Relaxed structures from a DFT study of interstitial Pt in SiO2 (P3221)

They can include metastable forms and reference structures, such as a clean host or a free molecule. Learned potentials proposed many of the starting structures, and made any amorphous part.

A periodic cell (O96PtSi48), relaxed in HSE06:
145
Lattice="-12.2981 4.2602 0 -2.4596 -12.7805 0 7.3788 4.2602 10.8321" pbc="T T T"
Si -8.539 2.246 0.063
O -4.456 -2.033 0.464
O -4.609 -10.272 0.641
O -11.976 -6.002 0.645
O -2.169 -6.031 0.645
O -9.5 -1.808 0.604
O -7.083 -6.021 0.657
O -12.033 2.492 0.65
O -7.17 2.528 0.857
O -2.081 -2.884 0.968
O -9.598 1.721 1.148
O -2.143 -10.992 1.15
O -9.532 -6.789 1.15
O -4.63 -6.771 1.153
O -7.002 -2.454 1.156
O -11.983 -2.438 1.167
O -4.666 1.972 1.167
Si -3.484 -2.529 1.664
Si -3.599 -10.772 1.802
Si -10.972 -6.495 1.806
Si -6.077 -6.529 1.812
Si -1.148 -6.493 1.806
Si -8.478 -2.235 1.768
Si -11.031 2.008 1.815
Si -6.059 2.126 1.925
O -1.63 -7.886 2.448
O -4.149 -3.802 2.38
O -1.632 0.614 2.418
O -6.6 -7.909 2.457
O -11.521 -7.849 2.476
O -8.965 -3.582 2.497
O 0.772 -3.624 2.486
O -6.463 0.69 2.675
O -3.518 -9.627 2.936
O -10.849 -5.355 2.938
O -3.065 -1.49 2.856
O 1.375 -1.11 2.945
O -8.443 -1.034 2.851
Pt -4.764 -0.454 2.86
O -6.027 -5.444 3.007
O -1.096 -5.384 2.977
O -5.989 3.176 3.127
Si -2.589 -8.496 3.591
Si -5.076 -4.29 3.604
Si -9.947 -4.21 3.615
Si -0.166 -4.248 3.638
Si -2.636 0.084 3.588
Si -10.017 4.3 3.609
Si -7.498 -8.428 3.692
Si -7.595 0.014 3.702
O -3.519 -7.34 4.221
O -10.919 -3.081 4.223
O -6.003 -3.125 4.231
O -8.513 1.212 4.218
O 1.325 1.163 4.249
O -8.452 -7.266 4.256
O -1.099 -3.107 4.27
O -3.144 1.486 4.277
O -1.685 -9.115 4.775
O -4.121 -4.852 4.774
O 0.773 -4.874 4.795
O -9.058 -4.804 4.824
O -1.772 -0.581 4.804
O -9.089 3.69 4.782
O -6.853 -0.695 4.936
O -4.114 3.817 4.893
Si 1.296 -6.262 5.421
Si -3.59 -6.238 5.396
Si -6.146 -2.067 5.446
Si -1.222 -1.961 5.4
Si -8.578 2.306 5.414
Si 1.257 2.273 5.417
Si -8.544 -6.193 5.456
Si -3.533 2.431 5.493
O 0.237 -1.705 6.044
O -7.097 -5.982 6.124
O -2.142 -6.018 6.061
O -9.55 -1.8 6.083
O -4.713 -1.773 6.111
O -7.125 2.506 6.064
O 2.714 2.487 6.065
O -4.648 1.745 6.448
O -2.214 2.747 6.354
O -4.6 -6.725 6.547
O 2.701 -2.493 6.532
O 0.297 -6.782 6.574
O -7.123 -2.664 6.587
O -2.215 -2.498 6.555
O 0.236 1.786 6.563
O -7.114 6.057 6.577
Si -6.043 -6.526 7.216
Si -1.153 -6.535 7.223
Si -8.553 -2.316 7.246
Si -3.655 -2.267 7.226
Si 1.245 -2.251 7.172
Si -6.065 1.99 7.168
Si 3.724 2.002 7.222
Si -1.152 2.044 7.332
O 0.718 -3.643 7.777
O -6.579 0.622 7.837
O -4.021 4.819 7.793
O -1.668 -7.919 7.864
O -4.132 -3.659 7.881
O -1.7 0.632 7.88
O 3.226 0.607 7.857
O 3.191 -7.909 7.954
O -5.933 3.102 8.328
O -5.961 -5.457 8.424
O -1.079 -5.435 8.403
O 3.875 -5.417 8.358
O -3.559 -1.151 8.386
O 1.351 -1.174 8.364
O 3.767 3.118 8.386
O -0.945 3.04 8.582
Si -4.977 4.234 8.947
Si -5.044 -4.292 9.048
Si -0.139 -4.266 8.988
Si -7.496 -0.012 9.002
Si -2.621 -0.017 9.032
Si 2.288 -0.036 9.002
Si 2.246 -8.559 9.088
Si -0.023 4.241 9.108
O -5.87 5.447 9.494
O 1.308 1.084 9.625
O -5.976 -3.156 9.701
O 3.86 -3.15 9.67
O -1.062 -3.144 9.676
O -3.566 1.11 9.687
O 1.322 -7.426 9.764
O -0.944 5.375 9.776
O 0.874 -4.859 10.093
O -6.546 -0.635 10.144
O -4.086 3.634 10.149
O -4.096 -4.908 10.202
O 3.223 -0.662 10.157
O -1.68 -0.646 10.182
O 5.607 3.543 10.241
O 0.994 3.652 10.219
Si 1.316 -6.217 10.831
Si -6.048 -2.002 10.827
Si -1.149 -2.02 10.829
Si 3.761 -2.027 10.823
Si 1.393 2.196 10.79
Si 6.248 2.161 10.759
Si -3.597 2.254 10.82

A periodic cell (O96PtSi48, charge +2), relaxed in HSE06:
145
Lattice="-12.2981 4.2602 0 -2.4596 -12.7805 0 7.3788 4.2602 10.8321" pbc="T T T"
Si -8.564 2.255 0.016
Si -8.529 -6.239 0.054
Si -6.175 -2.17 0.093
O -9.606 -1.563 0.535
O -4.612 -10.258 0.635
O -12.001 -6.1 0.594
O -2.093 -6.035 0.595
O -12.02 2.463 0.632
O -7.099 2.504 0.638
O -7.042 -6.04 0.7
O -4.819 -1.923 0.879
O -2.167 -11.053 1.139
O -2.219 -2.413 1.08
O -4.616 1.725 1.07
O -9.525 -6.7 1.243
O -4.527 -6.684 1.202
O -7.313 -2.776 1.221
O -11.957 -2.445 1.189
O -9.557 1.777 1.193
Si -8.722 -2.035 1.742
Si -6.041 2.013 1.747
Si -3.617 -10.788 1.787
Si -11.041 -6.576 1.783
Si -5.982 -6.533 1.808
Si -1.143 -6.509 1.806
Si -11.025 1.998 1.815
Si -3.593 -2.272 1.87
O -1.638 -7.898 2.447
O -1.707 0.633 2.447
O -11.511 -7.944 2.462
O 0.779 -3.647 2.48
O -9.444 -3.374 2.474
O -6.537 0.654 2.45
O -6.467 -7.835 2.571
O -3.894 -3.709 2.553
Pt -7.705 -4.266 2.761
O -3.527 -9.66 2.933
O -11.085 -5.418 2.946
O -8.449 -1.02 2.906
O -5.91 3.151 2.879
O -1.117 -5.391 2.962
O -5.941 -5.262 2.953
O -3.536 -1.149 3.011
O 1.323 -1.134 2.967
Si -7.464 -8.553 3.626
Si -2.594 -8.534 3.587
Si -10.267 -4.269 3.64
Si -0.17 -4.27 3.626
Si -2.599 0.008 3.633
Si -7.478 0.078 3.609
Si -10.024 4.245 3.618
Si -4.829 -4.234 3.728
O -3.536 -7.396 4.232
O -8.45 1.176 4.237
O 1.367 1.158 4.238
O -8.455 -7.441 4.251
O -5.755 -3.071 4.324
O -1.091 -3.137 4.292
O -3.558 1.117 4.296
O -8.886 -4.919 4.373
O 1.215 -7.547 4.541
O -6.576 -0.621 4.739
O -1.701 -9.144 4.777
O 0.747 -4.963 4.764
O -1.645 -0.613 4.772
O -9.109 3.64 4.799
O -4.119 3.612 4.807
O -4.041 -4.969 4.883
Si -8.498 -6.278 5.339
Si -1.147 -1.993 5.432
Si -8.557 2.265 5.421
Si 1.27 2.254 5.413
Si -3.582 -6.397 5.49
Si -5.998 -1.931 5.463
Si -3.621 2.227 5.462
Si 1.253 -6.257 5.554
O -7.065 -5.962 5.971
O -9.527 -1.765 6.021
O -7.092 2.506 6.035
O 0.312 -1.76 6.063
O -2.167 2.456 6.102
O 2.715 2.552 6.06
O -2.161 -6.241 6.205
O -4.605 -1.623 6.185
O -7.071 -2.499 6.517
O -7.135 6.236 6.455
O -4.674 -6.882 6.563
O 2.756 -2.552 6.569
O -2.159 -2.476 6.591
O 0.298 1.731 6.584
O -4.643 1.773 6.622
O 0.335 -6.68 6.793
Si -6.114 -6.53 7.176
Si -8.515 -2.256 7.187
Si 1.307 -2.277 7.217
Si -6.118 2.007 7.218
Si -1.147 1.973 7.246
Si 3.73 2.082 7.211
Si -3.587 -2.234 7.286
Si -1.147 -6.566 7.415
O -9.038 -3.658 7.776
O -4.293 4.905 7.773
O -4.143 -3.635 7.851
O 0.739 -3.633 7.874
O -6.629 0.623 7.857
O -1.64 0.601 7.93
O 3.258 0.687 7.863
O -1.538 -7.948 8.148
O -6.007 -5.414 8.323
O 3.839 -5.424 8.364
O 1.43 -1.151 8.366
O -6.126 3.142 8.366
O -1.066 3.112 8.384
O 3.836 3.161 8.396
O -1.16 -5.36 8.483
O -3.472 -1.188 8.506
Si 2.343 -8.471 8.985
Si -5.082 -4.278 8.995
Si -7.534 -0.022 9.023
Si 2.356 -0.012 9.005
Si -5.192 4.301 8.968
Si -0.172 -4.229 9.063
Si -2.575 0.003 9.095
Si -0.172 4.196 9.152
O 1.428 -7.301 9.594
O -6.042 -3.154 9.63
O -6.084 5.467 9.614
O 3.82 -3.16 9.695
O -1.084 -3.07 9.718
O 1.365 1.049 9.73
O -3.54 1.151 9.688
O -1.121 5.351 9.731
O -4.251 3.671 10.116
O -4.165 -4.907 10.163
O 0.787 -4.827 10.215
O -6.587 -0.648 10.167
O 3.308 -0.623 10.154
O 5.745 3.719 10.152
O -1.641 -0.56 10.301
O 0.571 3.464 10.41
Si 1.329 -6.231 10.793
Si -6.097 -2.046 10.796
Si 3.826 -1.998 10.802
Si -3.699 2.325 10.766
Si 6.209 2.316 10.786

A periodic cell (O96PtSi48, charge -2), relaxed in HSE06:
145
Lattice="-12.2981 4.2602 0 -2.4596 -12.7805 0 7.3788 4.2602 10.8321" pbc="T T T"
Si -13.465 -6.355 0.034
Si -6.021 -10.587 0.078
Si -3.636 -6.386 0.051
Si -8.492 -6.224 0.066
Si -6.058 -1.916 0.101
O -11.987 -6.112 0.635
O -9.471 -1.702 0.578
O -11.958 2.464 0.587
O -7.087 2.476 0.599
O -2.196 -6.114 0.745
O -4.603 -10.363 0.767
O -7.086 -5.895 0.768
O -4.84 -1.268 0.885
O -11.934 -2.293 1.097
O -2.15 -11.043 1.227
O -4.698 -6.804 1.168
O -9.518 -6.701 1.211
Pt -2.592 -3.326 1.151
O -7.105 -2.527 1.169
O -9.513 1.758 1.18
O -4.672 1.803 1.175
Si -10.989 -6.525 1.825
Si -1.045 -6.435 1.835
Si -8.549 -2.243 1.786
Si -3.521 -1.478 1.829
O -2.603 -0.127 1.798
Si -10.993 2.025 1.775
Si -6.124 2.006 1.806
Si -6.103 -6.523 1.897
Si -3.546 -10.62 1.964
O -4.3 -4.029 2.156
O -6.695 -7.944 2.39
O -9.154 -3.607 2.393
O -11.444 -7.917 2.479
O -11.426 0.659 2.507
O -6.691 0.651 2.457
O -3.394 -9.138 2.6
O -1.247 -7.811 2.618
O -1.059 -5.277 2.946
O 1.381 -1.095 2.92
O -10.972 -5.386 2.969
O -8.51 -1.146 2.966
O -6.109 3.128 2.966
O -6.022 -5.589 3.205
O -1.391 1.268 3.231
O -3.717 -1.307 3.435
Si -5.03 -4.304 3.508
Si -2.6 0.077 3.497
Si -7.592 -8.535 3.591
Si -2.43 -8.347 3.575
Si -10.023 -4.244 3.592
Si -0.109 -4.181 3.638
Si -7.571 -0.015 3.628
Si -9.964 4.253 3.605
O -5.979 -3.14 4.144
O -8.502 -7.379 4.245
O -3.278 -7.139 4.196
O -3.711 1.122 4.165
O -10.936 -3.12 4.287
O -1.021 -3.07 4.316
O -8.52 1.081 4.334
O 1.45 1.154 4.259
O -9.043 -4.864 4.709
O -4.199 3.626 4.746
O -1.753 -9.175 4.774
O 0.79 -4.876 4.788
O -4.051 -4.711 4.76
O -6.632 -0.661 4.757
O -1.694 -0.571 4.753
O -9.054 3.602 4.764
Si -6.071 -2.063 5.327
Si -3.68 2.204 5.324
Si 1.294 -6.251 5.437
Si -8.549 -6.241 5.385
Si -3.512 -6.079 5.379
Si -1.204 -1.915 5.422
Si 1.271 2.248 5.415
Si -8.571 2.237 5.455
O -7.107 -6.007 6.047
O -2.221 2.44 5.975
O -4.71 -1.779 6.127
O -9.554 -1.75 6.081
O 0.236 -1.689 6.143
O -7.115 2.466 6.093
O 2.695 2.534 6.111
O -2.126 -5.84 6.165
O -4.577 -6.692 6.42
O -7.12 -2.612 6.446
O -4.645 1.715 6.533
O -7.129 6.072 6.522
O 0.285 -6.745 6.594
O -2.2 -2.462 6.579
O 2.707 -2.43 6.633
O 0.257 1.729 6.552
Si -6.016 -6.532 7.109
Si -1.218 1.993 7.139
Si -8.515 -2.319 7.18
Si -3.651 -2.251 7.225
Si -6.064 1.985 7.218
Si 3.743 2.032 7.231
Si -1.144 -6.459 7.278
Si 1.254 -2.169 7.284
O -3.961 4.781 7.638
O 3.22 -7.927 7.838
O -1.717 -7.845 7.863
O -4.128 -3.63 7.907
O -6.584 0.641 7.929
O -1.693 0.633 7.86
O 3.268 0.63 7.868
O 0.797 -3.563 7.951
O -1.158 3.168 8.247
O -5.932 -5.466 8.317
O 3.933 -5.474 8.345
O -5.916 3.135 8.333
O -3.564 -1.131 8.392
O 1.337 -1.028 8.429
O 3.82 3.133 8.395
O -1.004 -5.396 8.478
Si -4.914 4.289 8.847
Si -5.077 -4.303 9.02
Si -2.605 -0.009 9.019
Si -0.22 4.255 8.969
Si 2.364 -8.566 9.06
Si -0.057 -4.265 9.124
Si -7.481 -0.079 9.053
Si 2.395 0.01 9.077
O -5.728 5.544 9.356
O -1.144 5.389 9.643
O 1.439 -7.43 9.737
O -6.049 -3.214 9.7
O -3.52 1.133 9.687
O 3.843 -3.297 9.784
O -0.985 -3.153 9.823
O 1.642 1.179 9.866
O -3.985 3.694 10.026
O 3.352 -0.8 10.075
O 5.8 3.55 10.117
O 0.651 3.563 10.114
O -4.14 -4.9 10.186
O 0.922 -4.928 10.207
O -6.527 -0.706 10.184
O -1.651 -0.641 10.156
Si 6.235 2.093 10.766
Si -3.538 2.341 10.75
Si -1.172 6.495 10.818

A periodic cell (O96PtSi48, charge -1, net moment 1 μB), relaxed in HSE06:
145
Lattice="-12.2981 4.2602 0 -2.4596 -12.7805 0 7.3788 4.2602 10.8321" pbc="T T T"
Si -8.529 2.216 0.047
Si -5.987 -1.976 0.065
Si -1.213 -1.959 0.084
O -4.629 -10.255 0.622
O -2.251 -6.372 0.626
O -12.023 -6.11 0.642
O -9.506 -1.749 0.638
O -11.945 2.492 0.597
O -7.111 -6.005 0.66
O -4.581 -1.617 0.733
O -7.071 2.484 0.679
O -2.199 -11.075 1.147
O -4.721 -6.963 1.132
O -9.549 -6.8 1.133
O -11.982 -2.417 1.102
O -7.046 -2.446 1.195
O -9.522 1.747 1.221
O -4.614 1.753 1.152
O -1.946 -1.716 1.623
Si -3.638 -10.746 1.797
Si -10.995 -6.562 1.795
Si -1.133 -6.566 1.773
Si -6.102 -6.513 1.811
Si -8.514 -2.236 1.812
Si -11.016 2.01 1.794
Si -6.056 1.983 1.826
Si -3.497 -2.053 1.869
O -3.942 -3.521 2.432
O -1.438 -7.956 2.528
O -11.489 -7.929 2.475
O -6.677 -7.812 2.546
O -9.033 -3.622 2.456
O 0.768 -3.623 2.469
O -6.592 0.617 2.483
O -1.769 0.767 2.551
O -3.485 -9.559 2.878
O -10.896 -5.414 2.92
O -1.152 -5.371 2.857
O -5.845 -5.32 2.852
O -8.476 -1.123 2.98
O 1.371 -1.14 2.975
O -5.975 3.092 2.995
O -3.77 -1.015 3.119
Si -4.922 -4.18 3.519
Si -2.515 -8.505 3.592
Si -9.972 -4.282 3.591
Si -0.205 -4.272 3.568
Si -7.529 -0.001 3.641
Si -9.986 4.243 3.623
Si -7.574 -8.517 3.675
Si -2.686 0.043 3.656
O -3.416 -7.29 4.135
O -5.911 -3.08 4.15
O -10.944 -3.178 4.24
O -8.575 -7.437 4.316
O -1.142 -3.174 4.276
O -8.452 1.137 4.307
O 1.4 1.146 4.262
O -3.565 1.197 4.355
O 0.713 -4.954 4.713
O -4.04 -4.815 4.712
O -1.718 -9.167 4.825
O -9.046 -4.912 4.751
O -6.62 -0.641 4.807
O -1.701 -0.631 4.752
O -9.056 3.633 4.791
O -4.15 3.687 4.83
Si -3.539 -6.211 5.325
Si -8.573 -6.287 5.449
Si 1.277 -6.301 5.38
Si -6.068 -2.045 5.367
Si -1.191 -2.012 5.389
Si 1.299 2.238 5.443
Si -8.533 2.266 5.455
Si -3.616 2.318 5.489
O -7.094 -6.092 6.046
O -2.113 -5.995 6.035
O -9.556 -1.786 5.995
O 0.282 -1.796 6.009
O -4.671 -1.792 6.117
O -7.084 2.513 6.109
O 2.735 2.503 6.11
O -2.148 2.552 6.108
O -4.578 -6.757 6.412
O -7.119 -2.675 6.418
O 0.305 -6.787 6.573
O -2.176 -2.468 6.584
O 2.745 -2.463 6.614
O 0.292 1.711 6.586
O -4.61 1.793 6.64
O -7.121 6.04 6.613
Si -6.005 -6.589 7.133
Si -8.539 -2.369 7.109
Si -1.146 -6.519 7.213
Si -3.624 -2.255 7.248
Si 1.263 -2.238 7.204
Si -1.15 1.994 7.24
Si 3.734 2.001 7.28
Si -6.06 2.061 7.274
O -3.908 4.741 7.725
O 3.176 -7.962 7.778
O -1.703 -7.881 7.861
O -4.077 -3.64 7.919
O 0.784 -3.624 7.867
O -1.683 0.61 7.861
O 3.188 0.593 7.857
O -6.578 0.69 7.939
O -8.342 -1.255 8.246
O -5.88 -5.472 8.285
O 1.259 -1.082 8.333
O -1.075 -5.396 8.368
O -3.568 -1.119 8.392
O -1.036 3.081 8.421
O 3.791 3.117 8.434
O -5.938 3.224 8.372
Si -4.932 4.373 8.944
Si 2.323 -8.534 9.037
Si -5.033 -4.334 9.019
Si -0.15 -4.255 9.02
Si -7.497 -0.116 8.98
Si -2.622 0.015 9.028
Si 2.287 -0.05 9.03
Si -0.114 4.239 9.047
O -5.607 5.775 9.304
O 1.384 -7.347 9.626
O 3.719 -3.4 9.654
O -6.013 -3.236 9.672
O -1.082 -3.104 9.65
O -3.525 1.184 9.657
O -1.058 5.341 9.736
O 1.474 1.081 9.819
O 3.154 -0.939 10.084
O -6.565 -0.733 10.136
O -4.046 3.716 10.139
O -4.113 -4.94 10.195
O 0.758 -4.876 10.195
O -1.704 -0.619 10.195
O 0.865 3.616 10.158
O 5.755 3.739 10.188
Pt 4.931 0.53 10.512
Si 1.3 -6.266 10.813
Si 3.674 -2.293 10.804
Si -6.093 -2.11 10.82
Si -1.172 -2.002 10.822
Si -3.578 2.332 10.793

A periodic cell (O96PtSi48, charge +1, net moment 1 μB), relaxed in HSE06:
145
Lattice="-12.2981 4.2602 0 -2.4596 -12.7805 0 7.3788 4.2602 10.8321" pbc="T T T"
Si -6.079 -10.517 0.006
Si -8.507 -6.247 0.043
Si -6.14 -2.016 0.044
Si -8.557 2.262 0.004
O -12.006 -6.066 0.598
O -2.157 -6.018 0.625
O -11.995 2.496 0.622
O -4.631 -10.285 0.663
O -7.01 -6.07 0.681
O -4.719 -1.787 0.747
O -9.623 -1.609 0.653
O -7.104 2.515 0.652
O -2.167 -11.032 1.148
O -4.553 -6.882 1.136
O -2.18 -2.413 1.104
O -4.643 1.759 1.147
O -9.532 -6.701 1.206
O -12.014 -2.472 1.161
O -7.231 -2.5 1.156
O -9.551 1.745 1.164
Si -3.615 -10.791 1.807
Si -5.977 -6.642 1.798
Si -11.03 -6.535 1.785
Si -1.172 -6.504 1.807
Si -3.6 -2.229 1.813
Si -8.658 -2.119 1.806
Si -11.009 2 1.797
Si -6.092 2.007 1.799
O -11.507 -7.915 2.448
O -1.674 -7.89 2.448
O -4.002 -3.665 2.441
O -6.561 -7.94 2.507
O 0.759 -3.633 2.454
O -9.321 -3.5 2.482
O -6.617 0.631 2.451
O -1.678 0.615 2.46
Pt -7.605 -4.582 2.796
O -11.065 -5.395 2.944
O -3.526 -9.674 2.966
O -5.774 -5.485 2.997
O -1.114 -5.383 2.965
O -8.504 -1.094 3.011
O -3.537 -1.143 2.998
O 1.365 -1.14 2.955
O -6.01 3.12 2.966
Si -7.544 -8.543 3.647
Si -2.588 -8.54 3.608
Si -0.181 -4.242 3.613
Si -7.516 0.021 3.637
Si -2.604 0.011 3.632
Si -9.992 4.248 3.608
Si -10.227 -4.256 3.668
Si -4.838 -4.261 3.659
O -8.483 -7.382 4.259
O -3.53 -7.415 4.272
O -5.782 -3.141 4.319
O -1.113 -3.099 4.255
O -8.454 1.13 4.307
O 1.381 1.132 4.256
O -3.545 1.152 4.266
O 1.176 -7.399 4.353
O -6.551 -0.658 4.732
O -1.649 -9.153 4.765
O -9.182 -4.891 4.751
O -3.939 -4.902 4.798
O 0.74 -4.866 4.786
O -1.677 -0.602 4.799
O -9.061 3.632 4.77
O -4.162 3.636 4.816
Si -8.59 -6.27 5.422
Si -6.011 -1.991 5.445
Si -1.161 -1.99 5.428
Si 1.305 2.245 5.419
Si -8.541 2.269 5.443
Si -3.615 2.255 5.441
Si -3.563 -6.325 5.454
Si 1.258 -6.221 5.47
O -7.13 -5.967 6.029
O -9.527 -1.769 5.98
O -2.129 -6.128 6.133
O 0.301 -1.769 6.06
O -7.076 2.51 6.058
O -2.159 2.494 6.079
O 2.756 2.492 6.075
O -4.616 -1.679 6.172
O -4.668 -6.756 6.538
O -7.087 -2.535 6.512
O -2.159 -2.493 6.592
O 2.757 -2.477 6.61
O -4.614 1.764 6.605
O 0.301 1.758 6.58
O -7.109 6.016 6.592
O 0.352 -6.677 6.714
Si -6.118 -6.497 7.184
Si -8.537 -2.261 7.162
Si 1.29 -2.252 7.236
Si -6.079 2.005 7.22
Si -1.148 2.004 7.234
Si -1.127 -6.526 7.325
Si -3.588 -2.243 7.283
Si 3.739 2.004 7.256
O -9.09 -3.628 7.801
O -6.576 0.608 7.843
O -4.205 4.905 7.809
O -4.129 -3.635 7.88
O 0.765 -3.631 7.885
O -1.649 0.628 7.903
O 3.217 0.637 7.92
O -1.597 -7.921 7.965
O -6.018 -5.393 8.349
O 3.843 -5.403 8.318
O 1.34 -1.13 8.396
O -6.054 3.131 8.373
O -1.073 3.134 8.382
O 3.83 3.132 8.402
O -1.122 -5.376 8.453
O -3.466 -1.167 8.478
Si 2.313 -8.489 9.002
Si -5.086 -4.265 9.017
Si -7.521 -0.016 8.987
Si -5.124 4.291 8.984
Si -0.152 -4.245 9.06
Si -2.554 0.01 9.082
Si 2.277 -0.007 9.061
Si -0.151 4.26 9.063
O -6.042 -3.131 9.639
O 3.85 -3.12 9.616
O -6.039 5.442 9.634
O 1.381 -7.356 9.663
O -1.073 -3.097 9.719
O -3.505 1.146 9.712
O 1.339 1.118 9.733
O -1.093 5.413 9.668
O -4.194 3.661 10.139
O 5.749 3.699 10.141
O -4.177 -4.885 10.195
O 0.793 -4.86 10.214
O 3.192 -0.656 10.222
O -6.614 -0.638 10.166
O -1.596 -0.578 10.253
O 0.73 3.63 10.257
Si -6.098 -2.022 10.805
Si 3.786 -2.034 10.797
Si -3.671 2.307 10.811
Si 6.23 2.308 10.789

A periodic cell (O96PtSi48, charge +1, net moment 1 μB), relaxed in HSE06:
145
Lattice="-12.2981 4.2602 0 -2.4596 -12.7805 0 7.3788 4.2602 10.8321" pbc="T T T"
Si -6.122 -10.541 0.037
Si -3.602 -6.261 0
Si -6.03 -1.992 0.036
O -11.977 -6.029 0.615
O -7.086 -6.009 0.646
O -9.528 -1.811 0.591
O -11.978 2.498 0.619
O -7.146 2.647 0.646
O -4.701 -10.311 0.74
O -2.154 -6.029 0.656
O -4.532 -1.814 0.674
O -2.161 -10.938 1.097
O -4.625 -6.766 1.141
O -2.075 -2.626 1.13
O -11.987 -2.517 1.141
O -4.753 1.756 1.15
O -9.533 -6.78 1.158
O -7.055 -2.445 1.2
O -9.536 1.784 1.154
Si -3.581 -10.754 1.807
Si -10.99 -6.525 1.791
Si -6.074 -6.517 1.792
Si -1.137 -6.535 1.8
Si -3.499 -2.387 1.791
Si -8.553 -2.28 1.778
Si -10.993 2.012 1.801
Si -6.18 2.136 1.799
O -11.521 -7.897 2.447
O -6.599 -7.893 2.444
O -9.029 -3.66 2.442
O -11.494 0.626 2.442
O -1.525 0.59 2.434
O -1.66 -7.91 2.453
O -4.084 -3.684 2.5
O -6.843 0.756 2.476
Pt -5.127 -0.327 2.789
O -10.915 -5.404 2.948
O -8.587 -1.139 2.937
O -3.519 -9.668 2.992
O -5.992 -5.405 2.96
O -1.048 -5.418 2.959
O -3.296 -1.23 2.99
O 1.364 -1.128 2.959
O -6.027 3.162 3.004
Si -7.498 -8.504 3.631
Si -2.586 -8.514 3.625
Si -9.974 -4.277 3.601
Si -5.066 -4.287 3.64
Si -0.11 -4.284 3.601
Si -10.001 4.275 3.607
Si -7.749 0 3.661
Si -2.361 -0.005 3.653
O -10.9 -3.133 4.249
O 1.365 1.157 4.248
O -8.436 -7.395 4.301
O -3.527 -7.373 4.26
O -1.053 -3.159 4.265
O -6.005 -3.126 4.253
O -8.644 1.117 4.346
O -3.305 1.114 4.313
O -6.705 -0.636 4.745
O -4.073 3.598 4.725
O -1.659 -9.127 4.793
O -9.043 -4.892 4.764
O -4.144 -4.889 4.809
O 0.828 -4.897 4.758
O -1.461 -0.646 4.791
O -9.08 3.65 4.779
Si -8.523 -6.256 5.436
Si -3.597 -6.27 5.435
Si 1.323 -6.28 5.412
Si -1.085 -2.07 5.448
Si -6.113 -2.015 5.416
Si -3.533 2.264 5.438
Si 1.316 2.265 5.421
Si -8.562 2.296 5.463
O -4.653 -1.711 6.023
O -7.049 2.486 5.973
O -7.058 -6.015 6.052
O -2.141 -6.031 6.072
O 0.348 -1.872 6.127
O -9.524 -1.773 6.068
O 2.778 2.487 6.053
O -2.138 2.577 6.165
O -2.191 -2.5 6.531
O -4.61 1.721 6.506
O -4.596 -6.761 6.598
O 0.319 -6.767 6.573
O -7.091 -2.509 6.586
O 0.319 1.763 6.585
O -7.064 6.039 6.604
O 2.83 -2.421 6.708
Si -6.061 -6.52 7.213
Si -1.13 -6.521 7.227
Si -8.541 -2.26 7.25
Si -3.641 -2.242 7.178
Si -6.059 1.994 7.155
Si 3.768 2.004 7.23
Si 1.35 -2.271 7.318
Si -1.11 2.013 7.277
O -4.186 -3.619 7.803
O -6.612 0.628 7.795
O -4.098 4.864 7.837
O -1.631 -7.896 7.897
O 3.235 -7.888 7.914
O -1.651 0.621 7.874
O 3.243 0.625 7.878
O 0.881 -3.665 7.958
O -3.54 -1.137 8.342
O -5.978 3.113 8.311
O -6.036 -5.394 8.367
O -1.054 -5.39 8.375
O 3.848 -5.392 8.395
O 1.356 -1.12 8.446
O 3.817 3.125 8.389
O -0.989 3.088 8.471
Si -5.106 -4.233 8.978
Si -7.507 0.027 8.995
Si -2.608 -0.009 9.01
Si -5.043 4.239 8.98
Si 2.295 -8.532 9.054
Si -0.133 -4.265 9.057
Si 2.326 0.011 9.054
Si -0.077 4.266 9.075
O -6.021 -3.083 9.628
O -3.564 1.125 9.632
O -5.97 5.396 9.609
O 1.357 -7.407 9.727
O -1.075 -3.112 9.661
O 3.858 -3.101 9.656
O 1.405 1.159 9.712
O -1.027 5.402 9.705
O -4.176 -4.863 10.133
O -6.531 -0.566 10.134
O -1.699 -0.629 10.189
O 3.271 -0.604 10.207
O -4.137 3.617 10.159
O 5.67 3.6 10.216
O 0.881 3.678 10.247
O 0.749 -4.895 10.25
Si -6.05 -1.956 10.782
Si -1.16 -2.002 10.83
Si -3.621 2.234 10.798
Si 6.263 2.222 10.791
Si -1.193 6.563 10.805
